Relaxed structures: P-3m1 Zr5Te6(10-10) on P63/mmc YCuO2(10-10)

1 cell of Zr5Te6(10-10) on 2 of YCuO2(10-10), with [0001] along [1-210]; the film is strained by −1.2% and −3.6% in the plane and +2.6% along its normal. The learned potential PET-MAD placed the film on the substrate, for up to three pairs of terminations. DFT then relaxed up to 6 Å on each side of the interface, with the rest of the substrate held and the rest of the film rigid, and the same atoms of each slab alone.

The interface (24 Cu, 48 O, 36 Te, 24 Y and 30 Zr atoms), relaxed in r2SCAN+rVV10:
162
Lattice="7.0377 0 0 0 11.3472 0 0 0 51.84" pbc="T T F"
O 0.004 1.032 6.593
O 3.523 1.032 6.593
Cu 0.005 2.835 6.627
Cu 3.523 2.835 6.627
O 3.514 4.636 6.597
O 7.033 4.636 6.597
Y 1.762 0.182 7.521
Y 5.281 0.182 7.521
Y 1.755 5.492 7.521
Y 5.274 5.492 7.521
O 3.517 6.703 8.493
O 7.036 6.703 8.493
O 0.005 10.316 8.494
O 3.523 10.316 8.494
Cu 0.002 8.51 8.585
Cu 3.521 8.51 8.585
Cu 1.76 2.837 9.546
Cu 5.279 2.837 9.546
O 1.761 1.027 9.555
O 5.28 1.027 9.555
O 1.759 4.646 9.556
O 5.278 4.646 9.556
Y 3.518 5.713 10.541
Y 7.037 5.713 10.541
Y 0.001 11.309 10.54
Y 3.52 11.309 10.54
O 1.759 6.698 11.56
O 5.278 6.698 11.56
Cu 1.759 8.51 11.56
Cu 5.278 8.51 11.56
O 1.759 10.323 11.56
O 5.278 10.323 11.56
O 0 1.024 12.576
O 3.519 1.024 12.576
Cu 0 2.837 12.576
Cu 3.519 2.837 12.576
O 0 4.649 12.576
O 3.519 4.649 12.576
Y 1.759 0 13.592
Y 5.278 0 13.592
Y 1.759 5.674 13.592
Y 5.278 5.674 13.592
O 0 6.698 14.607
O 3.519 6.698 14.607
Cu 0 8.51 14.607
Cu 3.519 8.51 14.607
O 0 10.323 14.607
O 3.519 10.323 14.607
O 1.759 1.024 15.623
O 5.278 1.024 15.623
Cu 1.759 2.837 15.623
Cu 5.278 2.837 15.623
O 1.759 4.649 15.623
O 5.278 4.649 15.623
Y 0 0 16.639
Y 3.519 0 16.639
Y 0 5.674 16.639
Y 3.519 5.674 16.639
O 1.759 6.698 17.655
O 5.278 6.698 17.655
Cu 1.759 8.51 17.655
Cu 5.278 8.51 17.655
O 1.759 10.323 17.655
O 5.278 10.323 17.655
Cu 0.002 2.837 18.648
O 0.003 1.038 18.661
O 3.521 1.031 18.663
Cu 3.523 2.837 18.676
O 0.003 4.635 18.66
O 3.521 4.642 18.663
Y 1.765 0.015 19.692
Y 5.277 0.002 19.674
Y 1.765 5.658 19.692
Y 5.277 5.671 19.674
O 0.016 6.664 20.618
O 0.016 10.356 20.617
O 3.515 6.709 20.752
O 3.516 10.31 20.751
Cu 3.706 8.51 20.887
Cu 6.767 8.509 21.287
O 5.18 1.015 21.715
Cu 5.146 2.836 21.689
O 5.18 4.657 21.713
O 1.809 1.001 21.799
Cu 1.846 2.836 21.775
O 1.809 4.671 21.798
Y 6.999 5.724 22.625
Y 6.999 11.293 22.625
Y 3.535 5.789 22.803
Y 3.535 11.229 22.802
Cu 5.361 8.51 23.111
Cu 0.711 8.508 23.572
O 1.42 6.709 23.964
O 1.42 10.307 23.963
O 5.448 5.97 24.156
O 5.448 11.043 24.155
Te 3.757 8.507 25.003
Te 2.899 1.293 25.378
Te 2.898 4.374 25.378
Zr 1.61 6.853 25.976
Zr 1.61 10.161 25.976
Zr 5.002 6.158 26.066
Zr 5.002 10.855 26.065
Zr 4.87 2.834 26.824
Te 6.63 8.507 27.308
Te 6.997 0.993 27.398
Te 6.998 4.674 27.4
Te 3.343 6.713 28.499
Te 3.342 10.3 28.497
Te 2.837 2.834 28.73
Zr 4.985 1.197 29.568
Zr 4.985 4.469 29.57
Zr 1.446 0.543 29.87
Zr 1.448 5.122 29.872
Zr 1.436 8.506 29.923
Te 6.432 6.667 30.915
Te 6.428 10.344 30.907
Te 6.943 2.831 31.065
Te 3.459 8.507 31.935
Te 3.145 1 32.067
Te 3.145 4.667 32.072
Zr 1.412 6.801 32.88
Zr 1.409 10.214 32.879
Zr 5.005 2.832 33.313
Zr 4.928 6.444 33.566
Zr 4.924 10.572 33.559
Te 7.001 1.024 34.42
Te 6.999 4.641 34.419
Te 6.753 8.508 34.481
Te 3.111 2.834 35.496
Te 2.861 6.697 35.559
Te 2.867 10.314 35.561
Zr 4.939 0.773 36.414
Zr 4.939 4.897 36.421
Zr 4.859 8.502 36.662
Zr 1.416 1.125 37.098
Zr 1.419 4.54 37.101
Te 6.721 6.675 37.91
Te 6.715 10.339 37.909
Te 6.406 2.833 38.044
Te 2.925 8.507 38.913
Te 3.437 0.991 39.062
Te 3.433 4.67 39.074
Zr 1.445 2.83 40.16
Zr 1.409 6.269 40.182
Zr 1.409 10.743 40.178
Zr 4.866 6.908 40.428
Zr 4.868 10.101 40.426
Te 6.407 1.077 41.203
Te 6.407 4.589 41.205
Te 0.001 8.508 41.438
Te 3.255 2.834 42.608
Te 2.939 6.727 42.673
Te 2.944 10.289 42.675
Zr 1.127 1.069 43.378
Zr 1.129 4.594 43.379
Zr 5.107 8.503 43.411
Zr 5.027 0.68 43.573
Zr 5.023 4.988 43.572
Te 6.502 2.835 45.028
Te 6.728 6.637 45.04
Te 6.729 10.377 45.037

The strained slab of P-3m1 Zr5Te6(10-10) alone (36 Te and 30 Zr atoms), relaxed in r2SCAN+rVV10:
66
Lattice="7.0377 0 0 0 11.3472 0 0 0 33.6" pbc="T T F"
Te 3.172 0.959 6.842
Te 3.172 4.694 6.844
Te 3.542 8.5 6.896
Zr 4.955 6.241 8.273
Zr 4.955 10.76 8.273
Zr 4.843 2.826 8.45
Zr 1.766 6.804 8.458
Zr 1.766 10.197 8.456
Te 0.016 1.057 9.136
Te 0.015 4.597 9.139
Te 6.644 8.5 9.212
Te 2.9 2.827 10.412
Te 3.555 6.734 10.615
Te 3.553 10.266 10.614
Zr 5.083 1.241 11.365
Zr 5.084 4.411 11.368
Zr 1.499 0.572 11.63
Zr 1.5 5.08 11.631
Zr 1.467 8.499 11.625
Te 6.511 6.66 12.73
Te 6.508 10.338 12.723
Te 7.022 2.825 12.88
Te 3.539 8.5 13.751
Te 3.225 0.993 13.883
Te 3.224 4.661 13.887
Zr 1.491 6.794 14.695
Zr 1.489 10.207 14.694
Zr 5.085 2.826 15.128
Zr 5.007 6.437 15.381
Zr 5.004 10.566 15.374
Te 0.043 1.017 16.235
Te 0.041 4.634 16.234
Te 6.832 8.501 16.296
Te 3.191 2.827 17.311
Te 2.941 6.691 17.375
Te 2.947 10.308 17.376
Zr 5.018 0.767 18.229
Zr 5.019 4.89 18.236
Zr 4.939 8.495 18.478
Zr 1.495 1.119 18.913
Zr 1.498 4.533 18.916
Te 6.801 6.669 19.725
Te 6.795 10.333 19.724
Te 6.486 2.826 19.86
Te 3.005 8.5 20.729
Te 3.516 0.985 20.877
Te 3.513 4.663 20.889
Zr 1.524 2.823 21.975
Zr 1.488 6.262 21.997
Zr 1.489 10.737 21.993
Zr 4.946 6.902 22.243
Zr 4.947 10.094 22.242
Te 6.487 1.07 23.018
Te 6.487 4.582 23.02
Te 0.081 8.502 23.253
Te 3.334 2.827 24.424
Te 3.018 6.721 24.488
Te 3.023 10.283 24.491
Zr 1.207 1.062 25.193
Zr 1.209 4.588 25.194
Zr 5.187 8.496 25.227
Zr 5.106 0.674 25.389
Zr 5.102 4.981 25.387
Te 6.581 2.828 26.844
Te 6.807 6.63 26.855
Te 6.808 10.37 26.852

The interface (24 Cu, 48 O, 36 Te, 24 Y and 30 Zr atoms), relaxed in r2SCAN+rVV10:
162
Lattice="7.0377 0 0 0 11.3472 0 0 0 51.84" pbc="T T F"
O 0.004 1.032 6.557
O 3.523 1.032 6.557
Cu 0.005 2.835 6.59
Cu 3.523 2.835 6.59
O 3.514 4.636 6.561
O 7.033 4.636 6.561
Y 1.762 0.182 7.484
Y 5.281 0.182 7.484
Y 1.755 5.492 7.485
Y 5.274 5.492 7.485
O 3.517 6.703 8.457
O 7.036 6.703 8.457
Cu 0.002 8.51 8.549
Cu 3.521 8.51 8.549
O 0.005 10.316 8.457
O 3.523 10.316 8.457
O 1.761 1.027 9.518
O 5.28 1.027 9.518
Cu 1.76 2.837 9.509
Cu 5.279 2.837 9.509
O 1.759 4.646 9.52
O 5.278 4.646 9.52
Y 3.518 5.713 10.505
Y 7.037 5.713 10.505
Y 0.001 11.309 10.504
Y 3.52 11.309 10.504
O 1.759 6.698 11.524
O 5.278 6.698 11.524
Cu 1.759 8.51 11.524
Cu 5.278 8.51 11.524
O 1.759 10.323 11.524
O 5.278 10.323 11.524
O 0 1.024 12.54
O 3.519 1.024 12.54
Cu 0 2.837 12.54
Cu 3.519 2.837 12.54
O 0 4.649 12.54
O 3.519 4.649 12.54
Y 1.759 0 13.555
Y 5.278 0 13.555
Y 1.759 5.674 13.555
Y 5.278 5.674 13.555
O 0 6.698 14.571
O 3.519 6.698 14.571
Cu 0 8.51 14.571
Cu 3.519 8.51 14.571
O 0 10.323 14.571
O 3.519 10.323 14.571
O 1.759 1.024 15.587
O 5.278 1.024 15.587
Cu 1.759 2.837 15.587
Cu 5.278 2.837 15.587
O 1.759 4.649 15.587
O 5.278 4.649 15.587
Y 0 0 16.603
Y 3.519 0 16.603
Y 0 5.674 16.603
Y 3.519 5.674 16.603
O 1.759 6.698 17.619
O 5.278 6.698 17.619
Cu 1.759 8.51 17.619
Cu 5.278 8.51 17.619
O 1.759 10.323 17.619
O 5.278 10.323 17.619
O 0 1.031 18.628
O 3.515 1.037 18.626
Cu 3.515 2.836 18.612
Cu 7.036 2.836 18.64
O 0 4.641 18.627
O 3.516 4.635 18.625
Y 5.28 0.004 19.637
Y 5.28 5.669 19.637
Y 1.754 0.012 19.659
Y 1.754 5.66 19.658
O 3.507 6.659 20.59
O 3.507 10.361 20.591
O 0.002 6.71 20.709
O 0.001 10.309 20.709
Cu 6.843 8.509 20.845
Cu 3.822 8.509 21.232
O 5.379 1.014 21.681
Cu 1.663 2.836 21.737
Cu 5.417 2.836 21.658
O 5.379 4.657 21.68
O 1.704 1 21.759
O 1.704 4.671 21.758
Y 3.559 5.705 22.591
Y 3.559 11.314 22.593
Y 7.014 5.801 22.766
Y 7.013 11.217 22.767
Cu 5.213 8.508 23.078
Cu 2.814 8.508 23.491
O 2.078 6.729 23.878
O 2.078 10.287 23.878
O 5.09 5.961 24.151
O 5.09 11.054 24.151
Te 6.787 8.508 25.006
Te 0.63 1.299 25.314
Te 0.63 4.369 25.313
Zr 1.936 6.849 25.89
Zr 1.936 10.166 25.89
Zr 5.572 6.137 26.06
Zr 5.572 10.878 26.061
Zr 5.659 2.834 26.768
Te 3.942 8.507 27.268
Te 3.506 0.974 27.362
Te 3.506 4.694 27.361
Te 0.297 6.68 28.474
Te 0.297 10.335 28.476
Te 0.666 2.834 28.673
Zr 5.573 1.114 29.385
Zr 5.574 4.554 29.384
Zr 2.128 8.506 29.864
Zr 2.073 0.694 30.062
Zr 2.074 4.975 30.059
Te 4.157 6.699 30.906
Te 4.155 10.315 30.905
Te 3.909 2.835 30.967
Te 0.017 1.025 32.046
Te 0.023 4.642 32.047
Te 0.267 8.508 31.982
Zr 2.094 6.448 32.9
Zr 2.095 10.571 32.907
Zr 2.015 2.829 33.149
Zr 5.609 6.8 33.584
Zr 5.612 10.214 33.587
Te 3.877 1.003 34.396
Te 3.871 4.667 34.395
Te 3.562 8.508 34.531
Te 0.081 2.834 35.4
Te 0.593 6.666 35.548
Te 0.589 10.345 35.56
Zr 5.607 0.631 36.707
Zr 2.088 1.244 36.704
Zr 2.088 4.425 36.714
Zr 5.606 5.036 36.706
Zr 5.608 8.504 36.707
Te 3.587 6.668 37.864
Te 3.584 10.345 37.857
Te 4.099 2.832 38.014
Te 0.615 8.508 38.885
Te 0.301 1.001 39.017
Te 0.3 4.669 39.021
Zr 5.631 6.81 39.834
Zr 5.63 10.207 39.831
Zr 2.109 2.831 40.259
Zr 2.05 6.548 40.509
Zr 2.045 10.464 40.507
Te 4.141 1.013 41.188
Te 4.139 4.653 41.19
Te 4.028 8.511 41.422
Te 0.183 2.837 42.541
Te 0.023 6.68 42.645
Te 0.025 10.342 42.654
Zr 2.184 0.853 43.24
Zr 2.182 4.824 43.245
Zr 2.142 8.508 43.386
Zr 5.278 1.087 43.78
Zr 5.279 4.584 43.779
Te 3.606 6.602 45.009
Te 3.594 10.422 45.012
Te 3.415 2.838 45.117

The strained slab of P-3m1 Zr5Te6(10-10) alone (36 Te and 30 Zr atoms), relaxed in r2SCAN+rVV10:
66
Lattice="7.0377 0 0 0 11.3472 0 0 0 33.6" pbc="T T F"
Te 0.3 0.949 6.737
Te 0.3 4.705 6.737
Te 6.966 8.501 6.807
Zr 5.611 6.223 8.266
Zr 1.733 6.82 8.304
Zr 1.733 10.18 8.303
Zr 5.611 10.777 8.267
Zr 5.676 2.827 8.382
Te 3.44 1.051 9.074
Te 3.44 4.602 9.073
Te 3.906 8.5 9.129
Te 0.602 2.827 10.338
Te 0.091 6.715 10.565
Te 0.094 10.288 10.566
Zr 5.47 1.157 11.146
Zr 5.471 4.497 11.146
Zr 2.111 8.499 11.514
Zr 2.008 0.734 11.826
Zr 2.008 4.924 11.821
Te 4.077 6.692 12.699
Te 4.075 10.309 12.698
Te 3.829 2.829 12.76
Te 6.975 1.018 13.839
Te 6.981 4.635 13.841
Te 0.187 8.502 13.775
Zr 2.014 6.442 14.693
Zr 2.015 10.565 14.7
Zr 1.935 2.822 14.942
Zr 5.529 6.793 15.377
Zr 5.532 10.208 15.38
Te 3.797 0.996 16.189
Te 3.791 4.66 16.188
Te 3.482 8.501 16.324
Te 0.001 2.828 17.192
Te 0.513 6.659 17.341
Te 0.509 10.338 17.353
Zr 5.527 0.625 18.5
Zr 2.009 1.237 18.497
Zr 2.009 4.419 18.507
Zr 5.527 5.029 18.499
Zr 5.528 8.497 18.5
Te 3.504 10.339 19.65
Te 3.508 6.661 19.657
Te 4.019 2.826 19.807
Te 0.535 8.501 20.678
Te 0.221 0.994 20.809
Te 0.22 4.662 20.814
Zr 5.552 6.803 21.627
Zr 5.55 10.2 21.624
Zr 2.029 2.825 22.052
Zr 1.97 6.542 22.302
Zr 1.965 10.458 22.3
Te 4.061 1.006 22.981
Te 4.059 4.646 22.983
Te 3.948 8.504 23.215
Te 0.103 2.831 24.334
Te 6.981 6.674 24.438
Te 6.982 10.336 24.447
Zr 2.105 0.846 25.033
Zr 2.102 4.817 25.038
Zr 2.062 8.501 25.179
Zr 5.198 1.081 25.573
Zr 5.199 4.578 25.572
Te 3.526 6.596 26.802
Te 3.514 10.416 26.805
Te 3.335 2.831 26.91

The interface (24 Cu, 48 O, 36 Te, 24 Y and 30 Zr atoms), relaxed in r2SCAN+rVV10:
162
Lattice="7.0377 0 0 0 11.3472 0 0 0 51.84" pbc="T T F"
O 0.004 1.032 6.626
O 3.523 1.032 6.626
O 3.514 4.636 6.629
O 7.033 4.636 6.629
Cu 0.005 2.835 6.659
Cu 3.523 2.835 6.659
Y 1.762 0.182 7.553
Y 5.281 0.182 7.553
Y 1.755 5.492 7.554
Y 5.274 5.492 7.554
O 3.517 6.703 8.525
O 7.036 6.703 8.525
O 0.005 10.316 8.526
O 3.523 10.316 8.526
Cu 0.002 8.51 8.617
Cu 3.521 8.51 8.617
O 1.761 1.027 9.587
O 5.28 1.027 9.587
Cu 1.76 2.837 9.578
Cu 5.279 2.837 9.578
O 1.759 4.646 9.588
O 5.278 4.646 9.588
Y 3.518 5.713 10.573
Y 7.037 5.713 10.573
Y 0.001 11.309 10.573
Y 3.52 11.309 10.573
O 1.759 6.698 11.592
O 5.278 6.698 11.592
Cu 1.759 8.51 11.592
Cu 5.278 8.51 11.592
O 1.759 10.323 11.592
O 5.278 10.323 11.592
O 0 1.024 12.608
O 3.519 1.024 12.608
Cu 0 2.837 12.608
Cu 3.519 2.837 12.608
O 0 4.649 12.608
O 3.519 4.649 12.608
Y 1.759 0 13.624
Y 5.278 0 13.624
Y 1.759 5.674 13.624
Y 5.278 5.674 13.624
O 0 6.698 14.64
O 3.519 6.698 14.64
Cu 0 8.51 14.64
Cu 3.519 8.51 14.64
O 0 10.323 14.64
O 3.519 10.323 14.64
O 1.759 1.024 15.656
O 5.278 1.024 15.656
Cu 1.759 2.837 15.656
Cu 5.278 2.837 15.656
O 1.759 4.649 15.656
O 5.278 4.649 15.656
Y 0 0 16.672
Y 3.519 0 16.672
Y 0 5.674 16.672
Y 3.519 5.674 16.672
O 1.759 6.698 17.687
O 5.278 6.698 17.687
Cu 1.759 8.51 17.687
Cu 5.278 8.51 17.687
O 1.759 10.323 17.687
O 5.278 10.323 17.687
O 3.523 1.037 18.696
O 7.035 1.032 18.697
Cu 3.524 2.837 18.68
Cu 7.037 2.837 18.709
O 3.523 4.636 18.695
O 7.035 4.642 18.696
Y 1.757 0.007 19.704
Y 5.283 0.011 19.731
Y 1.756 5.667 19.704
Y 5.283 5.662 19.731
O 3.525 6.663 20.66
O 3.525 10.356 20.659
O 0.002 6.712 20.778
O 0.002 10.307 20.777
Cu 0.204 8.509 20.914
Cu 3.179 8.509 21.302
Cu 1.619 2.836 21.73
O 1.658 1.015 21.751
O 5.336 1.002 21.823
Cu 5.376 2.836 21.798
O 1.658 4.656 21.75
O 5.336 4.669 21.823
Y 3.473 5.698 22.659
Y 3.474 11.319 22.659
Y 0.031 5.805 22.84
Y 0.031 11.212 22.839
Cu 1.808 8.51 23.164
Cu 4.214 8.508 23.52
O 4.997 6.725 23.883
O 4.998 10.291 23.883
O 1.97 5.974 24.246
O 1.969 11.038 24.243
Te 0.247 8.506 25.11
Te 6.439 1.3 25.384
Te 6.436 4.367 25.385
Zr 5.088 6.85 25.888
Zr 5.09 10.164 25.888
Zr 1.489 6.154 26.178
Zr 1.49 10.86 26.176
Zr 1.475 2.834 26.754
Te 3.133 8.507 27.289
Te 3.574 0.973 27.47
Te 3.572 4.696 27.475
Te 6.618 6.655 28.559
Te 6.622 10.358 28.558
Te 6.593 2.834 28.679
Zr 1.513 0.926 29.494
Zr 1.512 4.745 29.502
Zr 1.419 8.502 29.906
Zr 5.003 1.081 30.197
Zr 5.005 4.583 30.201
Te 3.289 6.675 30.96
Te 3.283 10.339 30.959
Te 2.974 2.833 31.095
Te 6.531 8.507 31.964
Te 0.005 0.991 32.112
Te 0.001 4.67 32.124
Zr 5.02 2.829 33.271
Zr 5.019 6.303 33.271
Zr 1.501 6.916 33.268
Zr 1.5 10.097 33.279
Zr 5.019 10.708 33.27
Te 3 0.993 34.428
Te 2.996 4.67 34.421
Te 3.511 8.505 34.578
Te 0.027 2.833 35.449
Te 6.751 6.673 35.581
Te 6.75 10.341 35.585
Zr 5.017 1.127 36.393
Zr 5.014 4.54 36.392
Zr 1.573 8.506 36.826
Zr 1.495 0.77 37.079
Zr 1.492 4.899 37.072
Te 3.569 6.697 37.933
Te 3.567 10.314 37.932
Te 3.321 2.834 37.994
Te 6.717 8.507 39.009
Te 6.467 1.023 39.073
Te 6.473 4.641 39.075
Zr 1.498 6.415 39.955
Zr 1.497 10.602 39.959
Zr 1.409 2.826 40.155
Zr 5.077 6.816 40.606
Zr 5.08 10.193 40.604
Te 3.392 1.053 41.235
Te 3.385 4.614 41.238
Te 2.927 8.51 41.453
Te 6.691 2.835 42.579
Te 0.04 6.713 42.716
Te 0.037 10.298 42.724
Zr 4.878 8.505 43.433
Zr 4.937 0.666 43.525
Zr 1.77 1.125 43.526
Zr 1.771 4.537 43.536
Zr 4.936 5 43.526
Te 3.551 2.832 45.084
Te 3.277 6.629 45.072
Te 3.276 10.383 45.067

The strained slab of P-3m1 Zr5Te6(10-10) alone (36 Te and 30 Zr atoms), relaxed in r2SCAN+rVV10:
66
Lattice="7.0377 0 0 0 11.3472 0 0 0 33.6" pbc="T T F"
Te 0.247 8.493 6.688
Te 0.114 0.906 6.795
Te 0.112 4.736 6.8
Zr 5.426 6.749 8.028
Zr 5.428 10.239 8.027
Zr 1.539 2.82 8.472
Zr 1.517 10.505 8.549
Zr 1.516 6.485 8.553
Te 3.662 0.986 9.201
Te 3.659 4.657 9.205
Te 3.488 8.495 9.242
Te 6.666 2.823 10.399
Te 6.572 6.656 10.602
Te 6.575 10.334 10.6
Zr 1.612 0.881 11.293
Zr 1.611 4.767 11.301
Zr 1.561 8.492 11.526
Zr 5.086 1.115 12.027
Zr 5.087 4.526 12.03
Te 3.372 6.664 12.786
Te 3.367 10.328 12.785
Te 3.057 2.821 12.921
Te 6.614 8.495 13.79
Te 0.088 0.98 13.938
Te 0.084 4.658 13.95
Zr 5.104 2.818 15.097
Zr 5.103 6.292 15.097
Zr 1.584 6.904 15.094
Zr 1.584 10.086 15.104
Zr 5.102 10.697 15.096
Te 3.079 4.659 16.247
Te 3.083 0.981 16.254
Te 3.594 8.493 16.404
Te 0.111 2.821 17.275
Te 6.834 6.662 17.407
Te 6.833 10.329 17.411
Zr 5.101 1.115 18.219
Zr 5.098 4.529 18.218
Zr 1.656 8.494 18.652
Zr 1.579 0.759 18.905
Zr 1.576 4.887 18.898
Te 3.404 2.823 19.82
Te 3.652 6.686 19.759
Te 3.651 10.303 19.758
Te 6.8 8.496 20.835
Te 6.55 1.012 20.899
Te 6.556 4.629 20.9
Zr 1.581 6.404 21.78
Zr 1.58 10.591 21.785
Zr 1.493 2.815 21.981
Zr 5.16 6.804 22.431
Zr 5.164 10.182 22.43
Te 3.476 1.042 23.06
Te 3.469 4.602 23.064
Te 3.01 8.499 23.279
Te 6.774 2.824 24.405
Te 0.124 6.701 24.542
Te 0.121 10.287 24.549
Zr 4.961 8.493 25.259
Zr 5.021 0.655 25.351
Zr 1.854 1.114 25.352
Zr 1.854 4.526 25.362
Zr 5.02 4.988 25.352
Te 3.634 2.82 26.91
Te 3.361 6.618 26.898
Te 3.36 10.372 26.893
